Relaxed surfaces of Nb6Ti5CdO26 (P2/m)

Miller indices refer to the conventional cell with roughly a = 12.8 Å, b = 7.6 Å, c = 10.5 Å, beta = 100.9°. A slab's termination, or an adsorbate's site, needn't be the most stable one. Unless it was free, the lattice is the bulk crystal's, which may come from another functional.

A (001) slab with H2O added as an adsorbate (2 Cd, 2 H, 12 Nb, 53 O and 10 Ti atoms), relaxed in r2SCAN with the first 28 atoms held:
79
Lattice="7.6279 0 0 0 12.8046 0 0 0 23.3845" pbc="T T F"
O 7.624 8.092 5.997
O 2.251 10.872 6.078
O 5.433 10.909 6.088
O 0.073 12.588 6.25
O 1.824 2.066 6.32
O 5.782 2.064 6.306
O 3.834 8.227 6.265
Cd 0.018 10.274 6.256
O 3.822 0.129 6.439
O 7.623 4.311 6.405
O 1.94 5.93 6.376
O 5.679 5.924 6.372
O 3.806 4.307 6.459
Nb 3.837 10.083 6.621
Ti 5.6 0.244 6.658
Ti 1.83 0.252 6.654
Ti 3.813 6.329 6.737
Nb 7.622 6.435 6.718
Ti 1.892 3.838 6.784
Ti 5.723 3.825 6.777
O 1.834 0.103 8.475
O 5.734 0.097 8.472
O 5.712 3.847 8.546
O 1.882 3.855 8.549
O 3.81 6.458 8.507
O 7.621 6.578 8.497
O 3.824 10.211 8.478
O 7.621 10.215 8.464
Nb 0.009 10.221 10.219
Nb 1.913 0.096 10.368
Nb 5.743 0.096 10.375
O 1.977 1.966 10.438
O 5.768 1.967 10.437
Nb 3.818 6.494 10.437
O 0.045 8.365 10.443
O 3.83 8.37 10.437
Nb 3.822 10.244 10.442
O 1.931 10.728 10.412
O 5.71 10.725 10.422
O 0.003 12.397 10.429
O 3.818 12.405 10.396
Nb 1.913 3.836 10.517
Nb 5.742 3.837 10.512
O 0 4.341 10.471
O 3.815 4.336 10.486
O 1.928 6.01 10.482
O 5.709 6.014 10.48
Nb 0.006 6.515 10.695
O 1.886 0.082 12.336
O 5.712 0.094 12.339
O 1.842 3.819 12.409
O 5.717 3.823 12.412
O 3.814 6.54 12.402
O 7.623 10.144 12.387
O 3.814 10.274 12.378
O 0 6.537 12.451
Ti 1.905 0.098 14.102
Ti 5.72 0.114 14.11
Ti 3.817 10.411 14.146
Ti 1.826 3.667 14.232
Ti 5.587 3.678 14.229
Nb 7.624 10.339 14.163
Nb 3.839 6.669 14.256
O 3.81 12.442 14.427
O 3.822 3.76 14.46
O 1.949 10.823 14.506
O 5.676 10.827 14.508
O 7.626 12.428 14.486
O 1.823 1.856 14.579
O 5.792 1.861 14.596
O 0.08 4.117 14.627
O 3.829 8.527 14.641
Cd 0.001 6.43 14.688
O 5.415 5.812 14.773
O 2.279 5.857 14.819
O 0.006 8.717 14.965
H 0.261 7.903 16.663
O 0.244 6.986 17.001
H 1.151 6.769 17.234

A (001) slab with H2O added as an adsorbate (2 Cd, 2 H, 12 Nb, 53 O and 10 Ti atoms), relaxed in r2SCAN with the first 28 atoms held:
79
Lattice="7.6279 0 0 0 12.8046 0 0 0 23.3845" pbc="T T F"
O 7.624 8.092 5.997
O 2.251 10.872 6.078
O 5.433 10.909 6.088
O 0.073 12.588 6.25
O 1.824 2.066 6.32
O 5.782 2.064 6.306
O 3.834 8.227 6.265
Cd 0.018 10.274 6.256
O 3.822 0.129 6.439
O 7.623 4.311 6.405
O 1.94 5.93 6.376
O 5.679 5.924 6.372
O 3.806 4.307 6.459
Nb 3.837 10.083 6.621
Ti 5.6 0.244 6.658
Ti 1.83 0.252 6.654
Ti 3.813 6.329 6.737
Nb 7.622 6.435 6.718
Ti 1.892 3.838 6.784
Ti 5.723 3.825 6.777
O 1.834 0.103 8.475
O 5.734 0.097 8.472
O 5.712 3.847 8.546
O 1.882 3.855 8.549
O 3.81 6.458 8.507
O 7.621 6.578 8.497
O 3.824 10.211 8.478
O 7.621 10.215 8.464
Nb 0.014 10.222 10.218
Nb 1.918 0.099 10.361
Nb 5.747 0.095 10.372
O 5.782 1.964 10.44
Nb 3.825 6.49 10.434
O 0.08 8.368 10.439
O 3.834 8.37 10.435
Nb 3.825 10.241 10.442
O 1.934 10.729 10.412
O 5.712 10.722 10.421
O 0.005 12.398 10.427
O 3.821 12.408 10.396
O 1.982 1.963 10.458
Nb 5.749 3.837 10.502
O 0.008 4.335 10.481
O 3.823 4.337 10.482
O 1.935 6.009 10.489
O 5.716 6.01 10.453
Nb 1.922 3.838 10.559
Nb 0.011 6.514 10.665
O 1.878 0.052 12.336
O 5.71 0.084 12.343
O 1.877 3.837 12.44
O 5.702 3.824 12.405
O 3.855 6.55 12.399
O 7.601 6.53 12.42
O 7.608 10.145 12.393
O 3.814 10.277 12.38
Ti 1.884 0.066 14.09
Ti 5.719 0.099 14.109
Ti 3.811 10.405 14.146
Ti 5.607 3.674 14.215
Nb 7.613 10.293 14.171
Ti 1.786 3.671 14.316
Nb 3.84 6.675 14.251
O 3.799 12.432 14.437
O 3.853 3.781 14.501
O 1.934 10.8 14.507
O 5.672 10.81 14.521
O 7.618 12.409 14.491
O 1.785 1.841 14.559
O 5.793 1.851 14.596
O 0.025 4.139 14.599
Cd 0.007 6.469 14.62
O 3.83 8.526 14.633
O 5.425 5.844 14.8
O 2.246 5.884 14.751
O 7.619 8.643 14.909
H 3.105 3.736 16.413
O 2.144 3.702 16.552
H 1.958 2.786 16.793

A (001) slab with H2O added as an adsorbate (2 Cd, 2 H, 12 Nb, 53 O and 10 Ti atoms), relaxed in r2SCAN with the first 28 atoms held:
79
Lattice="7.6279 0 0 0 12.8046 0 0 0 23.3845" pbc="T T F"
O 7.624 8.092 5.997
O 2.251 10.872 6.078
O 5.433 10.909 6.088
O 0.073 12.588 6.25
O 1.824 2.066 6.32
O 5.782 2.064 6.306
O 3.834 8.227 6.265
Cd 0.018 10.274 6.256
O 3.822 0.129 6.439
O 7.623 4.311 6.405
O 1.94 5.93 6.376
O 5.679 5.924 6.372
O 3.806 4.307 6.459
Nb 3.837 10.083 6.621
Ti 5.6 0.244 6.658
Ti 1.83 0.252 6.654
Ti 3.813 6.329 6.737
Nb 7.622 6.435 6.718
Ti 1.892 3.838 6.784
Ti 5.723 3.825 6.777
O 1.834 0.103 8.475
O 5.734 0.097 8.472
O 5.712 3.847 8.546
O 1.882 3.855 8.549
O 3.81 6.458 8.507
O 7.621 6.578 8.497
O 3.824 10.211 8.478
O 7.621 10.215 8.464
Nb 0.021 10.223 10.217
Nb 1.927 0.096 10.363
Nb 5.755 0.099 10.367
O 2.018 1.965 10.441
Nb 3.831 6.496 10.434
O 0.102 8.368 10.439
O 3.859 8.373 10.418
Nb 3.835 10.243 10.442
O 1.939 10.732 10.413
O 5.719 10.721 10.417
O 0.012 12.4 10.425
O 3.826 12.406 10.394
O 5.787 1.965 10.462
Nb 1.926 3.837 10.508
O 0.012 4.335 10.468
O 3.825 4.335 10.51
O 1.94 6 10.467
O 5.719 6.015 10.475
Nb 5.755 3.839 10.563
Nb 0.021 6.514 10.66
O 5.709 0.049 12.332
O 1.878 0.072 12.337
O 1.827 3.809 12.411
O 0.014 6.523 12.416
O 3.809 6.592 12.39
O 7.609 10.143 12.392
O 3.812 10.267 12.378
O 5.74 3.845 12.452
Ti 1.881 0.067 14.096
Ti 5.72 0.072 14.092
Ti 3.811 10.418 14.146
Ti 1.85 3.631 14.22
Nb 3.867 6.73 14.246
Nb 7.616 10.288 14.169
Ti 5.513 3.668 14.325
O 3.8 12.425 14.432
O 3.779 3.724 14.508
O 1.931 10.8 14.504
O 5.681 10.81 14.518
O 7.619 12.407 14.485
O 1.789 1.83 14.583
O 5.774 1.828 14.556
Cd 0.058 6.47 14.611
O 5.432 5.824 14.711
O 3.862 8.572 14.672
O 0.2 4.206 14.751
O 2.322 5.918 14.795
O 7.62 8.633 14.901
H 6.97 3.865 16.2
O 6.032 3.712 16.481
H 5.992 2.785 16.742

A (001) slab with H2O added as an adsorbate (2 Cd, 2 H, 12 Nb, 53 O and 10 Ti atoms), relaxed in r2SCAN with the first 28 atoms held:
79
Lattice="7.6279 0 0 0 12.8046 0 0 0 23.3845" pbc="T T F"
O 7.624 8.092 5.997
O 2.251 10.872 6.078
O 5.433 10.909 6.088
O 0.073 12.588 6.25
O 1.824 2.066 6.32
O 5.782 2.064 6.306
O 3.834 8.227 6.265
Cd 0.018 10.274 6.256
O 3.822 0.129 6.439
O 7.623 4.311 6.405
O 1.94 5.93 6.376
O 5.679 5.924 6.372
O 3.806 4.307 6.459
Nb 3.837 10.083 6.621
Ti 5.6 0.244 6.658
Ti 1.83 0.252 6.654
Ti 3.813 6.329 6.737
Nb 7.622 6.435 6.718
Ti 1.892 3.838 6.784
Ti 5.723 3.825 6.777
O 1.834 0.103 8.475
O 5.734 0.097 8.472
O 5.712 3.847 8.546
O 1.882 3.855 8.549
O 3.81 6.458 8.507
O 7.621 6.578 8.497
O 3.824 10.211 8.478
O 7.621 10.215 8.464
Nb 0.021 10.224 10.216
Nb 1.928 0.095 10.36
Nb 5.754 0.11 10.36
O 2.034 1.969 10.449
O 1.945 5.997 10.448
Nb 3.84 6.497 10.43
O 0.123 8.369 10.438
O 3.884 8.375 10.411
Nb 3.839 10.243 10.439
O 1.937 10.738 10.414
O 5.718 10.716 10.416
O 0.011 12.404 10.426
O 3.824 12.407 10.393
O 5.779 1.96 10.485
Nb 1.926 3.839 10.477
O 0.027 4.341 10.455
O 3.822 4.334 10.548
O 5.723 6.02 10.492
Nb 5.762 3.847 10.637
Nb 0.032 6.514 10.653
O 5.693 0.003 12.331
O 1.865 0.08 12.341
O 1.785 3.813 12.419
O 0.038 6.517 12.412
O 3.762 6.613 12.383
O 7.594 10.13 12.396
O 3.79 10.258 12.378
O 5.819 3.864 12.47
Ti 5.686 0.028 14.081
Ti 1.857 0.075 14.096
Ti 3.772 10.407 14.144
Ti 1.95 3.636 14.175
Nb 3.795 6.728 14.238
Nb 7.596 10.297 14.17
O 3.754 3.711 14.424
O 3.77 12.419 14.431
O 5.732 1.797 14.525
Ti 5.535 3.605 14.482
O 1.903 10.812 14.5
O 5.65 10.795 14.514
O 7.594 12.407 14.482
O 1.775 1.855 14.579
Cd 7.622 6.522 14.595
O 5.379 5.909 14.682
O 3.771 8.569 14.676
O 0.123 4.212 14.785
O 2.251 5.838 14.76
O 7.609 8.656 14.932
H 7.493 4.013 15.712
O 5.849 3.781 16.355
H 5.663 2.977 16.847

A (001) slab with NH3 added as an adsorbate (2 Cd, 3 H, 1 N, 12 Nb, 52 O and 10 Ti atoms), relaxed in r2SCAN with the first 28 atoms held:
80
Lattice="7.6279 0 0 0 12.8046 0 0 0 23.3845" pbc="T T F"
O 7.624 8.092 5.997
O 2.251 10.872 6.078
O 5.433 10.909 6.088
O 0.073 12.588 6.25
O 1.824 2.066 6.32
O 5.782 2.064 6.306
O 3.834 8.227 6.265
Cd 0.018 10.274 6.256
O 3.822 0.129 6.439
O 7.623 4.311 6.405
O 1.94 5.93 6.376
O 5.679 5.924 6.372
O 3.806 4.307 6.459
Nb 3.837 10.083 6.621
Ti 5.6 0.244 6.658
Ti 1.83 0.252 6.654
Ti 3.813 6.329 6.737
Nb 7.622 6.435 6.718
Ti 1.892 3.838 6.784
Ti 5.723 3.825 6.777
O 1.834 0.103 8.475
O 5.734 0.097 8.472
O 5.712 3.847 8.546
O 1.882 3.855 8.549
O 3.81 6.458 8.507
O 7.621 6.578 8.497
O 3.824 10.211 8.478
O 7.621 10.215 8.464
Nb 0.018 10.223 10.216
Nb 1.923 0.098 10.363
Nb 5.752 0.102 10.364
O 2.008 1.964 10.44
Nb 3.832 6.494 10.432
O 0.1 8.37 10.432
O 3.855 8.372 10.427
Nb 3.831 10.242 10.44
O 1.936 10.733 10.415
O 5.716 10.718 10.419
O 0.009 12.401 10.427
O 3.823 12.407 10.395
O 5.779 1.962 10.471
Nb 1.925 3.838 10.507
O 0.015 4.34 10.462
O 3.824 4.338 10.508
O 1.94 6.003 10.469
O 5.718 6.018 10.473
Nb 5.755 3.842 10.576
Nb 0.02 6.514 10.654
O 5.706 0.032 12.336
O 1.873 0.08 12.342
O 1.832 3.81 12.407
O 5.757 3.861 12.446
O 0.01 6.536 12.411
O 3.809 6.574 12.398
O 7.61 10.134 12.396
O 3.803 10.269 12.38
Ti 1.873 0.076 14.101
Ti 5.712 0.052 14.091
Ti 3.794 10.412 14.145
Ti 1.823 3.649 14.218
Nb 7.612 10.28 14.172
Ti 5.544 3.636 14.348
Nb 3.827 6.714 14.251
O 3.792 12.418 14.439
O 3.793 3.741 14.485
O 1.921 10.8 14.511
O 5.67 10.796 14.521
O 7.609 12.4 14.491
O 1.793 1.837 14.6
O 5.766 1.815 14.555
Cd 0.025 6.455 14.595
O 0.138 4.175 14.673
O 3.809 8.557 14.668
O 2.28 5.881 14.812
O 5.402 5.881 14.788
O 7.616 8.628 14.914
N 5.79 3.674 16.578
H 6.754 3.416 16.753
H 5.176 3.005 17.024
H 5.621 4.596 16.961

A (001) slab with NH3 added as an adsorbate (2 Cd, 3 H, 1 N, 12 Nb, 52 O and 10 Ti atoms), relaxed in r2SCAN with the first 28 atoms held:
80
Lattice="7.6279 0 0 0 12.8046 0 0 0 23.3845" pbc="T T F"
O 7.624 8.092 5.997
O 2.251 10.872 6.078
O 5.433 10.909 6.088
O 0.073 12.588 6.25
O 1.824 2.066 6.32
O 5.782 2.064 6.306
O 3.834 8.227 6.265
Cd 0.018 10.274 6.256
O 3.822 0.129 6.439
O 7.623 4.311 6.405
O 1.94 5.93 6.376
O 5.679 5.924 6.372
O 3.806 4.307 6.459
Nb 3.837 10.083 6.621
Ti 5.6 0.244 6.658
Ti 1.83 0.252 6.654
Ti 3.813 6.329 6.737
Nb 7.622 6.435 6.718
Ti 1.892 3.838 6.784
Ti 5.723 3.825 6.777
O 1.834 0.103 8.475
O 5.734 0.097 8.472
O 5.712 3.847 8.546
O 1.882 3.855 8.549
O 3.81 6.458 8.507
O 7.621 6.578 8.497
O 3.824 10.211 8.478
O 7.621 10.215 8.464
Nb 0.007 10.221 10.22
Nb 1.911 0.096 10.369
Nb 5.742 0.096 10.375
O 1.971 1.967 10.438
O 5.759 1.967 10.436
Nb 3.817 6.495 10.435
O 0.033 8.363 10.447
O 3.824 8.37 10.437
Nb 3.821 10.245 10.442
O 1.929 10.729 10.411
O 5.708 10.726 10.42
O 0.001 12.398 10.426
O 3.816 12.406 10.397
Nb 1.914 3.837 10.516
Nb 5.742 3.837 10.51
O 0 4.342 10.472
O 3.814 4.337 10.484
O 1.926 6.012 10.486
O 5.708 6.015 10.481
Nb 0.003 6.515 10.702
O 1.882 0.086 12.336
O 5.715 0.097 12.338
O 1.844 3.821 12.409
O 5.713 3.819 12.411
O 3.821 6.542 12.403
O 7.621 10.154 12.377
O 3.814 10.272 12.379
O 7.624 6.529 12.461
Ti 1.9 0.1 14.102
Ti 5.722 0.111 14.11
Ti 3.815 10.414 14.146
Ti 1.82 3.669 14.23
Ti 5.587 3.67 14.227
Nb 7.623 10.335 14.157
Nb 3.837 6.669 14.255
O 3.81 12.44 14.43
O 3.827 3.742 14.473
O 1.948 10.825 14.506
O 5.675 10.829 14.512
O 7.626 12.434 14.492
O 1.826 1.855 14.588
O 5.794 1.856 14.61
O 0.076 4.1 14.636
Cd 0.013 6.47 14.703
O 3.83 8.527 14.652
O 2.286 5.836 14.811
O 5.398 5.809 14.798
O 7.62 8.717 14.939
N 0.063 6.467 17.05
H 1.016 6.324 17.361
H 7.386 7.382 17.361
H 7.103 5.759 17.471

A (001) slab with NH3 added as an adsorbate (2 Cd, 3 H, 1 N, 12 Nb, 52 O and 10 Ti atoms), relaxed in r2SCAN with the first 28 atoms held:
80
Lattice="7.6279 0 0 0 12.8046 0 0 0 23.3845" pbc="T T F"
O 7.624 8.092 5.997
O 2.251 10.872 6.078
O 5.433 10.909 6.088
O 0.073 12.588 6.25
O 1.824 2.066 6.32
O 5.782 2.064 6.306
O 3.834 8.227 6.265
Cd 0.018 10.274 6.256
O 3.822 0.129 6.439
O 7.623 4.311 6.405
O 1.94 5.93 6.376
O 5.679 5.924 6.372
O 3.806 4.307 6.459
Nb 3.837 10.083 6.621
Ti 5.6 0.244 6.658
Ti 1.83 0.252 6.654
Ti 3.813 6.329 6.737
Nb 7.622 6.435 6.718
Ti 1.892 3.838 6.784
Ti 5.723 3.825 6.777
O 1.834 0.103 8.475
O 5.734 0.097 8.472
O 5.712 3.847 8.546
O 1.882 3.855 8.549
O 3.81 6.458 8.507
O 7.621 6.578 8.497
O 3.824 10.211 8.478
O 7.621 10.215 8.464
Nb 0.029 10.222 10.215
Nb 1.937 0.095 10.361
Nb 5.764 0.093 10.365
O 2.053 1.966 10.432
O 5.842 1.964 10.435
O 0.026 4.339 10.449
Nb 3.847 6.492 10.435
O 0.136 8.367 10.436
O 1.943 10.738 10.423
O 5.729 10.728 10.43
O 0.019 12.398 10.434
O 3.835 12.406 10.405
Nb 1.945 3.833 10.51
Nb 5.775 3.833 10.504
O 3.843 4.317 10.482
O 1.955 6 10.463
O 5.736 6.014 10.464
O 3.888 8.358 10.466
Nb 3.841 10.242 10.502
Nb 0.038 6.514 10.66
O 1.878 0.119 12.337
O 5.704 0.115 12.341
O 1.827 3.828 12.407
O 5.761 3.839 12.409
O 3.829 6.434 12.402
O 0.029 6.523 12.417
O 7.605 10.13 12.39
O 3.812 10.275 12.401
Ti 1.89 0.138 14.094
Ti 5.706 0.14 14.099
Ti 1.828 3.728 14.223
Ti 5.638 3.728 14.217
Nb 7.613 10.337 14.158
Ti 3.804 10.407 14.249
Nb 3.823 6.54 14.254
O 3.825 3.959 14.404
O 3.797 12.446 14.443
O 3.815 8.395 14.536
O 1.919 10.845 14.48
O 5.681 10.851 14.495
O 7.614 12.466 14.482
O 1.867 1.906 14.587
O 5.725 1.907 14.593
O 0.041 4.136 14.612
Cd 0.002 6.522 14.613
O 2.173 5.848 14.833
O 5.481 5.841 14.831
O 7.616 8.713 14.969
N 3.798 10.273 16.516
H 2.977 9.763 16.82
H 4.624 9.774 16.825
H 3.793 11.192 16.943

A (001) slab with NH3 added as an adsorbate (2 Cd, 3 H, 1 N, 12 Nb, 52 O and 10 Ti atoms), relaxed in r2SCAN with the first 28 atoms held:
80
Lattice="7.6279 0 0 0 12.8046 0 0 0 23.3845" pbc="T T F"
O 7.624 8.092 5.997
O 2.251 10.872 6.078
O 5.433 10.909 6.088
O 0.073 12.588 6.25
O 1.824 2.066 6.32
O 5.782 2.064 6.306
O 3.834 8.227 6.265
Cd 0.018 10.274 6.256
O 3.822 0.129 6.439
O 7.623 4.311 6.405
O 1.94 5.93 6.376
O 5.679 5.924 6.372
O 3.806 4.307 6.459
Nb 3.837 10.083 6.621
Ti 5.6 0.244 6.658
Ti 1.83 0.252 6.654
Ti 3.813 6.329 6.737
Nb 7.622 6.435 6.718
Ti 1.892 3.838 6.784
Ti 5.723 3.825 6.777
O 1.834 0.103 8.475
O 5.734 0.097 8.472
O 5.712 3.847 8.546
O 1.882 3.855 8.549
O 3.81 6.458 8.507
O 7.621 6.578 8.497
O 3.824 10.211 8.478
O 7.621 10.215 8.464
Nb 0.04 10.221 10.216
Nb 1.944 0.099 10.361
Nb 5.773 0.103 10.364
O 2.062 1.965 10.439
Nb 3.853 6.494 10.432
O 0.198 8.37 10.427
O 3.896 8.372 10.427
Nb 3.851 10.243 10.44
O 1.952 10.739 10.415
O 5.731 10.715 10.417
O 0.023 12.398 10.428
O 3.839 12.407 10.395
O 5.835 1.962 10.468
Nb 1.946 3.838 10.507
O 0.032 4.346 10.459
O 3.841 4.338 10.509
O 1.958 5.999 10.477
O 5.735 6.023 10.466
Nb 5.778 3.843 10.574
Nb 0.044 6.519 10.651
O 5.703 0.033 12.335
O 1.872 0.083 12.341
O 1.832 3.803 12.406
O 5.766 3.858 12.443
O 7.624 6.544 12.407
O 3.821 6.572 12.399
O 7.596 10.125 12.393
O 3.808 10.265 12.379
Ti 5.711 0.05 14.09
Ti 1.872 0.078 14.099
Ti 3.794 10.409 14.144
Ti 1.825 3.652 14.217
Nb 7.61 10.278 14.169
Ti 5.55 3.632 14.345
Nb 3.83 6.712 14.252
O 3.791 12.415 14.438
O 3.797 3.749 14.48
O 1.92 10.798 14.504
O 5.67 10.795 14.522
O 7.609 12.399 14.487
O 1.797 1.839 14.599
O 5.766 1.814 14.555
Cd 0.026 6.455 14.59
O 0.133 4.176 14.668
O 3.809 8.555 14.67
O 2.28 5.877 14.811
O 5.403 5.89 14.798
O 7.62 8.627 14.912
N 5.79 3.681 16.572
H 6.764 3.454 16.735
H 5.596 4.603 16.942
H 5.202 2.999 17.033

A (001) slab with NH3 added as an adsorbate (2 Cd, 3 H, 1 N, 12 Nb, 52 O and 10 Ti atoms), relaxed in r2SCAN with the first 28 atoms held:
80
Lattice="7.6279 0 0 0 12.8046 0 0 0 23.3845" pbc="T T F"
O 7.624 8.092 5.997
O 2.251 10.872 6.078
O 5.433 10.909 6.088
O 0.073 12.588 6.25
O 1.824 2.066 6.32
O 5.782 2.064 6.306
O 3.834 8.227 6.265
Cd 0.018 10.274 6.256
O 3.822 0.129 6.439
O 7.623 4.311 6.405
O 1.94 5.93 6.376
O 5.679 5.924 6.372
O 3.806 4.307 6.459
Nb 3.837 10.083 6.621
Ti 5.6 0.244 6.658
Ti 1.83 0.252 6.654
Ti 3.813 6.329 6.737
Nb 7.622 6.435 6.718
Ti 1.892 3.838 6.784
Ti 5.723 3.825 6.777
O 1.834 0.103 8.475
O 5.734 0.097 8.472
O 5.712 3.847 8.546
O 1.882 3.855 8.549
O 3.81 6.458 8.507
O 7.621 6.578 8.497
O 3.824 10.211 8.478
O 7.621 10.215 8.464
Nb 0.017 10.225 10.217
Nb 1.921 0.105 10.357
Nb 5.749 0.099 10.371
O 5.777 1.965 10.441
Nb 3.825 6.49 10.434
O 0.094 8.372 10.434
O 3.845 8.371 10.44
Nb 3.827 10.242 10.44
O 1.936 10.728 10.411
O 5.714 10.726 10.421
O 0.006 12.402 10.43
O 3.823 12.41 10.398
O 1.986 1.961 10.469
Nb 5.751 3.841 10.501
O 0.004 4.343 10.468
O 3.828 4.342 10.493
O 1.935 6.011 10.482
O 5.715 6.017 10.458
Nb 1.92 3.844 10.579
Nb 0.013 6.517 10.655
O 1.878 0.026 12.338
O 5.71 0.093 12.349
O 1.861 3.85 12.434
O 5.735 3.824 12.407
O 3.83 6.544 12.406
O 7.606 6.536 12.412
O 7.6 10.136 12.396
O 3.818 10.278 12.38
Ti 1.884 0.032 14.085
Ti 5.719 0.108 14.112
Ti 3.821 10.405 14.144
Ti 5.589 3.688 14.21
Nb 7.605 10.287 14.172
Nb 3.851 6.685 14.259
Ti 1.8 3.614 14.351
O 3.82 3.803 14.421
O 3.798 12.426 14.443
O 1.776 1.815 14.549
O 1.932 10.788 14.506
O 5.674 10.816 14.526
O 7.615 12.403 14.494
O 5.772 1.862 14.615
O 0.036 4.147 14.624
Cd 0.009 6.464 14.597
O 3.871 8.537 14.639
O 5.425 5.821 14.822
O 2.263 5.981 14.854
O 7.601 8.639 14.918
N 2.078 3.699 16.576
H 2.888 3.142 16.817
H 2.249 4.662 16.84
H 1.268 3.348 17.072

A (001) slab (2 Cd, 12 Nb, 52 O and 10 Ti atoms), relaxed in r2SCAN with the first 28 atoms held:
76
Lattice="7.6279 0 0 0 12.8046 0 0 0 23.3845" pbc="T T F"
O 7.624 8.092 5.997
O 2.251 10.872 6.078
O 5.433 10.909 6.088
O 0.073 12.588 6.25
O 1.824 2.066 6.32
O 5.782 2.064 6.306
O 3.834 8.227 6.265
Cd 0.018 10.274 6.256
O 3.822 0.129 6.439
O 7.623 4.311 6.405
O 1.94 5.93 6.376
O 5.679 5.924 6.372
O 3.806 4.307 6.459
Nb 3.837 10.083 6.621
Ti 5.6 0.244 6.658
Ti 1.83 0.252 6.654
Ti 3.813 6.329 6.737
Nb 7.622 6.435 6.718
Ti 1.892 3.838 6.784
Ti 5.723 3.825 6.777
O 1.834 0.103 8.475
O 5.734 0.097 8.472
O 5.712 3.847 8.546
O 1.882 3.855 8.549
O 3.81 6.458 8.507
O 7.621 6.578 8.497
O 3.824 10.211 8.478
O 7.621 10.215 8.464
Nb 0.036 10.221 10.218
Nb 1.941 0.097 10.367
Nb 5.77 0.096 10.375
O 2.054 1.966 10.438
O 5.84 1.966 10.442
Nb 3.846 6.493 10.441
O 0.163 8.368 10.439
O 3.882 8.368 10.442
Nb 3.846 10.243 10.444
O 1.951 10.735 10.412
O 5.729 10.721 10.418
O 0.022 12.397 10.427
O 3.838 12.405 10.396
Nb 1.945 3.835 10.517
Nb 5.774 3.836 10.511
O 0.023 4.34 10.46
O 3.84 4.332 10.49
O 1.953 6.001 10.481
O 5.731 6.017 10.462
Nb 0.036 6.516 10.666
O 1.88 0.083 12.336
O 5.709 0.086 12.339
O 1.837 3.819 12.409
O 5.734 3.835 12.414
O 3.835 6.528 12.408
O 7.619 6.527 12.42
O 7.604 10.153 12.387
O 3.817 10.278 12.379
Ti 1.889 0.094 14.101
Ti 5.721 0.107 14.109
Ti 3.811 10.408 14.148
Ti 1.828 3.676 14.231
Ti 5.597 3.687 14.228
Nb 7.616 10.299 14.167
Nb 3.838 6.656 14.265
O 3.822 3.796 14.449
O 3.803 12.43 14.426
O 1.936 10.806 14.501
O 5.676 10.813 14.518
O 7.62 12.423 14.478
O 1.82 1.864 14.568
O 5.782 1.866 14.581
O 0.073 4.149 14.635
Cd 0.016 6.46 14.628
O 3.831 8.511 14.623
O 5.429 5.825 14.8
O 2.252 5.863 14.802
O 7.621 8.642 14.888
